Relaxed structures: Fm-3m InTe(110) on Fm-3m Cu(110)

1 cell of InTe(110) on 3 of Cu(110), with [1-10] along [1-1-2]; the film is strained by −0.2% and −0.2% in the plane and +0.4% along its normal. The learned potential PET-MAD placed the film on the substrate, for up to three pairs of terminations. DFT then relaxed up to 6 Å on each side of the interface, with the rest of the substrate held and the rest of the film rigid, and the same atoms of each slab alone.

The interface (30 Cu, 6 In and 6 Te atoms), relaxed in r2SCAN+rVV10:
42
Lattice="2.5239 3.5694 0 -5.0479 3.5694 0 0 0 38.4" pbc="T T F"
Cu -1.258 1.783 7.104
Cu -3.782 5.352 7.104
Cu -1.258 5.352 7.104
Cu -5.044 3.568 8.239
Cu -2.52 3.568 8.239
Cu 0.004 3.568 8.239
Cu -1.257 1.785 9.537
Cu -3.781 5.354 9.537
Cu -1.257 5.354 9.537
Cu -5.046 3.569 10.772
Cu -2.523 3.569 10.772
Cu 0.001 3.569 10.772
Cu -1.262 1.785 12.01
Cu 1.262 1.785 12.01
Cu -1.262 5.354 12.01
Cu -0.001 0.003 13.267
Cu -2.527 3.57 13.27
Cu -0.004 3.567 13.267
Cu -1.271 1.786 14.511
Cu 1.26 1.784 14.511
Cu -1.268 5.354 14.521
Cu -2.532 3.569 15.793
Cu -0.009 3.574 15.759
Cu 2.517 3.566 15.759
Cu -1.252 1.791 17.027
Cu 1.233 1.779 17.028
Cu -1.272 5.354 17.033
Cu 0.003 3.569 18.232
Cu 2.499 3.572 18.233
Cu -2.535 3.568 18.307
Te -1.274 5.353 19.909
In 1.247 3.557 20.51
In -2.536 3.559 22.411
Te -0.014 1.773 22.478
Te -1.276 5.344 24.591
In 1.248 3.56 24.873
In -2.544 3.561 26.843
Te -0.019 1.78 26.927
Te -1.274 5.346 28.983
In 1.257 3.565 29.329
In -2.535 3.557 31.128
Te -0.007 1.78 31.371

The strained slab of Fm-3m InTe(110) alone (6 In and 6 Te atoms), relaxed in r2SCAN+rVV10:
12
Lattice="2.5239 3.5694 0 -5.0479 3.5694 0 0 0 25.6" pbc="T T F"
Te -1.284 5.347 7.294
In 1.241 3.563 7.498
In -2.546 3.561 9.312
Te -0.022 1.778 9.633
Te -1.287 5.349 11.657
In 1.24 3.564 11.846
In -2.553 3.564 13.836
Te -0.028 1.783 13.92
Te -1.283 5.349 15.976
In 1.248 3.569 16.322
In -2.544 3.56 18.121
Te -0.016 1.783 18.364
